Relaxed surfaces of V3Te (Pm-3n)

Miller indices refer to the conventional cell with roughly a = 4.9 Å. A slab's termination, or an adsorbate's site, needn't be the most stable one. Unless it was free, the lattice is the bulk crystal's, which may come from another functional.

A (110) slab (6 Te and 18 V atoms), relaxed in r2SCAN with the first 8 atoms held:
24
Lattice="4.8824 0 0 0 6.9047 0 0 0 24.054" pbc="T T F"
Te 0 0 10.732
Te 2.441 3.452 10.732
V 2.441 0.863 11.595
V 0 2.589 11.595
V 1.221 5.179 12.459
V 3.662 5.179 12.459
V 0 0.863 13.322
V 2.441 2.589 13.322
Te 2.441 0.056 7.199
Te 0 3.396 7.199
V 2.441 4.297 8.206
V 0 6.06 8.206
V 1.221 1.726 9.072
V 3.662 1.726 9.072
V 0 4.362 9.797
V 2.441 5.995 9.797
Te 0 3.479 14.14
Te 2.441 6.878 14.14
V 2.441 4.355 15.283
V 0 6.002 15.283
V 1.221 1.726 15.789
V 3.662 1.726 15.789
V 0 4.195 16.664
V 2.441 6.162 16.664

A (110) slab (6 Te and 18 V atoms), relaxed in r2SCAN:
24
Lattice="4.8824 0 0 0 6.9047 0 0 0 24.917" pbc="T T F"
Te 0 6.855 7.18
V 2.441 0.746 8.217
V 0 2.617 8.268
V 1.202 5.189 9.111
V 3.68 5.189 9.111
V 2.441 2.577 9.662
V 0 0.93 9.777
Te 2.441 0.043 10.766
Te 0 3.439 10.777
V 2.441 4.353 11.568
V 0 6.033 11.583
V 1.221 1.732 12.459
V 3.662 1.732 12.459
V 0 4.353 13.349
V 2.441 6.033 13.334
Te 2.441 3.439 14.141
Te 0 0.043 14.151
V 2.441 0.93 15.14
V 0 2.577 15.255
V 1.239 5.189 15.806
V 3.643 5.189 15.806
V 2.441 2.617 16.649
V 0 0.746 16.7
Te 2.441 6.855 17.737

A (100) slab (12 Te and 36 V atoms), relaxed in r2SCAN:
48
Lattice="6.9047 0 0 0 6.9047 0 0 0 29.2071" pbc="T T F"
V 1.726 1.726 7.613
Te 3.578 3.578 8.234
Te 6.779 6.779 8.234
V 4.204 0.924 8.673
V 6.153 2.529 8.673
V 0.924 4.204 8.673
V 2.529 6.153 8.673
V 1.726 1.726 9.701
V 5.179 5.179 9.671
V 6.066 0.862 10.866
V 4.291 2.59 10.866
V 2.59 4.291 10.866
V 0.862 6.066 10.866
Te 6.893 3.464 11.024
Te 3.464 6.893 11.024
V 5.179 5.179 12.126
V 1.726 1.726 12.185
Te 3.458 3.458 13.341
Te 6.899 6.899 13.341
V 4.323 0.871 13.42
V 6.034 2.582 13.42
V 0.871 4.323 13.42
V 2.582 6.034 13.42
V 1.726 1.726 14.587
V 5.179 5.179 14.62
V 6.034 0.871 15.787
V 4.323 2.581 15.787
V 2.581 4.323 15.787
V 0.871 6.034 15.787
Te 3.446 0.006 15.866
Te 0.006 3.446 15.866
V 5.179 5.179 17.022
V 1.726 1.726 17.081
Te 0.012 0.012 18.183
Te 3.441 3.441 18.183
V 4.315 0.839 18.341
V 6.042 2.613 18.341
V 0.839 4.315 18.341
V 2.613 6.042 18.341
V 1.726 1.726 19.536
V 5.179 5.179 19.506
V 5.981 0.752 20.534
V 4.376 2.7 20.534
V 2.7 4.376 20.534
V 0.752 5.981 20.534
Te 3.327 0.126 20.973
Te 0.126 3.327 20.973
V 5.179 5.179 21.594

A (211) slab (12 Te and 36 V atoms), relaxed in r2SCAN:
48
Lattice="6.9047 0 0 0 8.4565 0 0 0 25.5227" pbc="T T F"
Te 6.806 2.726 7.524
Te 0.099 6.955 7.524
V 2.563 3.538 7.561
V 4.342 7.767 7.561
V 1.92 0.627 7.848
V 4.985 4.855 7.848
V 4.169 2.199 8.346
V 2.735 6.427 8.346
V 6.036 0.662 9.211
V 0.868 4.89 9.211
V 1.708 2.143 9.66
V 5.197 6.372 9.66
Te 3.463 0.051 9.92
Te 3.441 4.28 9.92
V 6.064 3.505 10.182
V 0.841 7.733 10.182
V 4.313 2.151 11.307
V 2.592 6.379 11.307
Te 6.899 1.363 11.685
Te 0.006 5.591 11.685
V 1.704 3.458 11.82
V 5.201 7.686 11.82
V 2.58 0.743 12.327
V 4.325 4.972 12.327
V 6.032 3.485 13.195
V 0.873 7.713 13.195
V 5.156 0.77 13.703
V 1.748 4.998 13.703
Te 3.447 2.866 13.838
Te 3.458 7.094 13.838
V 0.86 2.077 14.216
V 6.044 6.306 14.216
V 2.612 0.723 15.34
V 4.293 4.952 15.34
Te 0.011 4.177 15.603
Te 6.894 8.405 15.603
V 5.16 2.085 15.863
V 1.744 6.313 15.863
V 2.584 3.566 16.312
V 4.321 7.794 16.312
V 0.717 2.029 17.177
V 6.188 6.258 17.177
V 5.372 3.601 17.675
V 1.533 7.83 17.675
V 6.015 0.69 17.961
Te 3.354 1.502 17.999
V 0.889 4.918 17.961
Te 3.551 5.73 17.999

A (310) slab (28 Te and 84 V atoms), relaxed in r2SCAN:
112
Lattice="9.7647 0 0 0 15.4394 0 0 0 25.3676" pbc="T T F"
Te 0.031 6.032 7.138
Te 2.451 13.961 7.096
V 7.337 13.971 7.727
V 2.455 1.295 7.915
V 0.041 12.886 7.934
V 4.871 12.859 7.915
V 1.322 3.81 8.24
V 3.602 3.784 8.281
V 8.441 3.945 8.314
V 6.143 3.988 8.288
V 2.528 6.389 8.477
V 7.286 6.371 8.478
Te 2.449 9.283 8.477
Te 7.326 9.272 8.475
V 4.91 10.666 8.511
V 9.744 10.638 8.551
Te 5.022 1.462 8.687
Te 9.64 1.474 8.676
V 2.439 11.986 9.104
V 7.326 12.043 9.056
V 4.879 8.04 9.2
V 0.016 8.072 9.217
V 1.244 14.683 9.579
V 3.627 14.688 9.591
V 6.139 14.624 9.712
V 8.511 14.625 9.72
V 4.879 5.824 9.838
V 9.751 5.814 9.914
V 2.435 1.898 9.988
V 7.324 1.919 9.995
Te 2.435 4.633 10.481
Te 7.302 4.641 10.529
Te 0 12.374 10.472
Te 4.88 12.37 10.465
V 2.428 7.355 10.582
V 7.327 7.386 10.61
V 4.857 3.44 10.723
V 0.007 3.459 10.717
V 1.24 10.004 10.999
V 3.643 9.997 10.997
V 6.11 9.994 10.985
V 8.529 10.007 10.994
V 0.007 1.188 11.528
V 4.863 1.176 11.525
V 2.441 12.742 11.473
V 7.322 12.776 11.531
Te 0.001 7.721 11.892
Te 4.867 7.699 11.878
Te 2.433 0.008 11.977
Te 7.32 0.048 12.016
V 7.324 2.683 12.343
V 4.885 14.31 12.292
V 9.754 14.315 12.298
V 2.427 2.691 12.386
V 1.183 5.402 12.665
V 3.681 5.395 12.678
V 6.065 5.406 12.703
V 8.563 5.413 12.69
V 2.442 8.124 13.025
V 7.31 8.117 12.981
V 0.002 11.937 13.075
V 4.872 11.932 13.069
Te 2.438 10.759 13.351
Te 7.315 10.8 13.391
Te 4.883 3.087 13.475
Te 9.749 3.108 13.489
V 4.89 9.619 13.84
V 9.746 9.632 13.843
V 2.439 13.471 13.837
V 7.324 13.505 13.895
V 1.227 0.813 14.382
V 3.646 0.801 14.373
V 6.122 0.804 14.368
V 8.525 0.811 14.37
V 9.739 7.368 14.644
V 4.889 7.348 14.65
V 2.445 3.421 14.757
V 7.31 3.452 14.785
Te 2.419 6.167 14.838
Te 7.318 6.175 14.886
Te 4.883 13.873 14.896
Te 9.763 13.877 14.903
V 2.442 8.888 15.373
V 7.318 8.91 15.38
V 4.868 4.993 15.454
V 9.762 4.984 15.529
V 3.629 11.622 15.647
V 1.256 11.623 15.655
V 6.126 11.564 15.788
V 8.51 11.559 15.777
V 4.899 2.735 16.151
V 9.761 2.767 16.168
V 2.444 14.204 16.312
V 7.321 14.261 16.263
Te 0.14 9.345 16.68
Te 4.757 9.333 16.692
V 4.862 0.169 16.816
V 0.028 0.142 16.857
Te 2.443 1.536 16.893
Te 7.331 1.524 16.891
V 2.403 4.437 16.89
V 7.41 4.418 16.891
V 1.26 6.82 17.079
V 3.559 6.862 17.053
V 6.204 6.998 17.127
V 8.485 7.024 17.086
V 4.923 13.361 17.433
V 7.338 9.512 17.453
V 9.753 13.388 17.452
V 2.455 12.276 17.641
Te 4.913 4.775 18.229
Te 7.333 12.286 18.271

A (210) slab (20 Te and 60 V atoms), relaxed in r2SCAN:
80
Lattice="9.7647 0 0 0 10.9173 0 0 0 25.4773" pbc="T T F"
Te 0 10.841 7.138
Te 2.45 3.23 8.016
Te 7.314 3.23 8.016
V 0 4.4 8.188
V 4.882 4.44 8.181
V 2.528 0.372 8.438
V 7.237 0.372 8.438
V 2.464 5.959 8.503
V 7.301 5.959 8.503
V 1.391 8.838 8.477
V 3.566 8.837 8.486
V 6.198 8.837 8.486
V 8.373 8.838 8.477
V 0 2.195 8.949
V 4.882 2.141 8.956
Te 0 6.682 9.329
Te 4.882 6.67 9.428
V 4.882 0.02 9.873
V 0 0.004 9.96
V 2.439 1.662 10.427
V 7.326 1.662 10.427
V 3.67 4.34 10.482
V 6.095 4.34 10.482
V 1.227 4.365 10.465
V 8.538 4.365 10.465
V 2.432 7.072 10.555
V 7.333 7.072 10.555
Te 2.452 9.846 10.678
Te 7.313 9.846 10.678
V 0 8.751 11.08
V 4.882 8.752 11.122
Te 0 2.201 11.618
Te 4.882 2.17 11.641
V 4.882 6.55 12.185
V 0 6.556 12.155
V 1.194 0.006 12.724
V 8.571 0.006 12.724
V 2.441 2.741 12.683
V 7.324 2.741 12.683
Te 2.441 5.459 12.739
Te 7.324 5.459 12.739
V 2.441 8.176 12.794
V 7.323 8.176 12.794
V 3.688 10.911 12.753
V 6.076 10.911 12.753
V 0 4.368 13.292
V 4.882 4.361 13.322
Te 0 8.748 13.836
Te 4.882 8.716 13.859
V 0 2.165 14.355
V 4.882 2.166 14.398
Te 2.43 1.072 14.8
Te 7.334 1.072 14.8
V 2.45 3.845 14.923
V 7.314 3.845 14.923
V 1.212 6.577 14.995
V 3.655 6.553 15.012
V 6.109 6.553 15.012
V 8.553 6.577 14.995
V 2.443 9.256 15.05
V 7.321 9.256 15.05
V 4.882 10.913 15.517
V 0 10.897 15.604
Te 0 4.248 16.05
Te 4.882 4.236 16.149
V 4.882 8.722 16.529
V 0 8.776 16.521
V 1.316 2.08 16.991
V 3.491 2.079 17
V 6.274 2.079 17
V 8.449 2.08 16.991
V 2.419 4.958 16.975
V 7.346 4.958 16.975
V 2.354 10.545 17.039
V 7.41 10.545 17.039
V 0 6.477 17.296
V 4.882 6.517 17.29
Te 2.432 7.687 17.461
Te 7.333 7.687 17.461
Te 4.882 0.077 18.339

A (221) slab (28 Te and 84 V atoms), relaxed in r2SCAN:
112
Lattice="10.9173 0 0 -4.3669 13.1007 0 0 0 25.9522" pbc="T T F"
Te 2.054 8.038 7.292
V 4.034 1.342 7.438
V 2.043 1.365 7.457
V -0.729 4.825 7.931
Te 5.41 5.408 7.887
V -3.282 11.854 7.917
Te 3.325 12.125 7.925
V 10.124 0.587 8.181
V 3.196 3.761 8.169
V 0.99 10.565 8.294
V 7.552 7.059 8.355
V 1.105 5.721 8.602
Te 6.5 9.505 8.643
Te 8.587 2.821 8.714
V -1.144 12.348 8.69
V 5.784 2.715 8.884
V 0.624 2.899 8.925
V -1.614 9.545 8.976
V 3.776 9.451 8.967
V 3.235 6.549 9.344
V 1.02 13.084 9.376
V 7.673 5.315 9.626
Te -1.039 6.979 9.559
V 5.503 11.905 9.647
V 1.065 8.684 9.732
V 3.306 2.044 9.783
Te 1.152 0.427 9.912
V 5.441 7.289 10.03
V 7.599 0.707 10.149
V 4.912 4.323 10.413
V 2.729 10.907 10.415
V -0.574 4.329 10.482
V -2.772 10.88 10.512
Te 2.171 4.353 10.627
Te -0.03 10.938 10.692
V 9.796 1.496 10.905
V 7.614 8.055 10.851
V 7.666 3.414 11.301
Te 3.26 8.384 11.338
V 5.491 9.992 11.261
Te 5.461 1.817 11.394
V 1.062 6.749 11.35
V 3.293 0.192 11.479
V -1.119 8.711 11.746
V 1.068 2.188 11.862
Te 6.563 5.814 12.046
V 3.836 5.847 12.124
V -1.612 5.857 12.078
Te 4.405 12.358 12.121
V -3.805 12.376 12.245
V 1.688 12.402 12.204
V 3.271 2.894 12.612
V 1.086 9.435 12.592
V 7.661 1.622 12.942
V 5.48 8.187 12.872
Te -1.092 3.275 12.976
V 1.072 4.929 13.01
Te -3.275 9.826 12.976
V -1.113 11.464 13.08
V 5.462 3.657 13.34
V 3.281 10.216 13.36
V 2.679 7.249 13.748
V 8.172 7.275 13.707
V 4.898 0.703 13.828
Te -0.038 7.293 13.831
Te 2.171 0.737 13.906
V 10.345 0.693 13.875
V 7.666 4.362 14.091
V 5.486 10.94 14.206
V 5.441 6.358 14.473
Te 3.273 4.734 14.558
Te 1.107 11.267 14.614
V 3.305 12.902 14.602
V 1.067 3.137 14.651
V -1.124 9.659 14.691
V -1.062 5.055 15.047
V -3.247 11.596 15.101
Te 6.563 2.198 15.325
Te 4.397 8.713 15.26
V 7.139 8.772 15.441
V 3.822 2.228 15.539
V 9.308 2.221 15.47
V 1.637 8.744 15.538
V 1.135 5.844 15.803
V -1.074 12.362 15.922
Te 7.582 6.123 16.04
V 5.428 4.506 16.17
V 3.302 10.967 16.22
V 1.061 1.236 16.326
V -1.136 7.746 16.305
Te 5.406 12.672 16.394
V 5.499 0.001 16.608
V 3.347 6.567 16.576
V 8.109 3.652 17.027
V 5.981 10.106 16.976
V 0.591 10.2 16.985
V 2.95 3.836 17.068
Te 0.147 3.729 17.238
V 7.629 0.83 17.35
V 5.51 7.303 17.262
Te -2.133 10.147 17.309
V -3.185 12.592 17.597
V 3.376 9.086 17.658
V 5.538 2.789 17.783
V -1.39 5.963 17.771
V 9.463 1.725 18.021
Te 1.042 7.526 18.027
V 7.649 7.797 18.035
Te 3.324 1.142 18.065
V 4.699 5.209 18.514
V 6.691 5.186 18.495
Te 2.313 11.613 18.661

A (321) slab (16 Te and 48 V atoms), relaxed in r2SCAN with the first 24 atoms held:
64
Lattice="8.4565 0 0 2.8188 10.5471 0 0 0 24.9989" pbc="T T F"
V 7.752 4.709 10.868
V 6.342 7.345 10.868
V 2.114 1.13 11.195
V 3.524 6.404 11.195
Te 4.228 9.04 11.195
Te 8.456 9.04 11.195
V 7.752 0.188 11.521
V 6.342 2.825 11.521
V 4.933 0.942 12.173
V 3.524 3.578 12.173
V 0.705 2.637 12.499
Te 1.409 5.274 12.499
Te 5.638 5.274 12.499
V 2.114 7.91 12.499
V 7.752 6.969 12.826
V 6.342 9.605 12.826
V 4.933 7.722 13.478
V 3.524 10.359 13.478
Te 2.819 1.507 13.804
Te 7.047 1.507 13.804
V 7.752 4.144 13.804
V 9.161 9.417 13.804
V 4.933 3.202 14.131
V 3.524 5.839 14.131
Te 5.549 9.837 7.157
V 7.715 1.673 7.563
V 4.743 1.137 7.678
V 3.508 3.506 7.832
V 9.11 4.066 8.24
V 2.183 1.809 8.351
Te 7.041 5.955 8.427
Te 2.757 6.132 8.406
V 6.4 3.185 8.566
V 7.708 8.698 8.671
V 4.939 7.809 8.99
V 3.517 10.405 9.009
V 6.363 0.523 9.402
V 10.574 8.539 9.629
V 6.389 10.118 9.804
V 4.89 4.922 9.877
Te 4.259 2.247 9.998
Te 8.47 2.249 9.998
V 2.114 3.994 10.154
V 9.151 6.606 10.215
V 2.134 3.957 14.776
V 9.178 6.538 14.832
Te 2.795 8.29 14.995
Te 7.036 8.286 15.01
V 6.365 5.624 15.125
V 4.893 0.429 15.274
V 0.692 2.018 15.404
V 4.932 9.954 15.509
V 7.793 0.135 16.003
V 6.265 2.727 15.997
V 3.535 1.905 16.327
V 4.889 7.346 16.417
Te 8.492 4.448 16.578
Te 4.24 4.588 16.602
V 9.101 8.758 16.668
V 2.181 6.465 16.756
V 7.874 7.119 17.206
V 6.532 9.581 17.245
V 3.415 8.747 17.482
Te 1.478 0.795 17.804
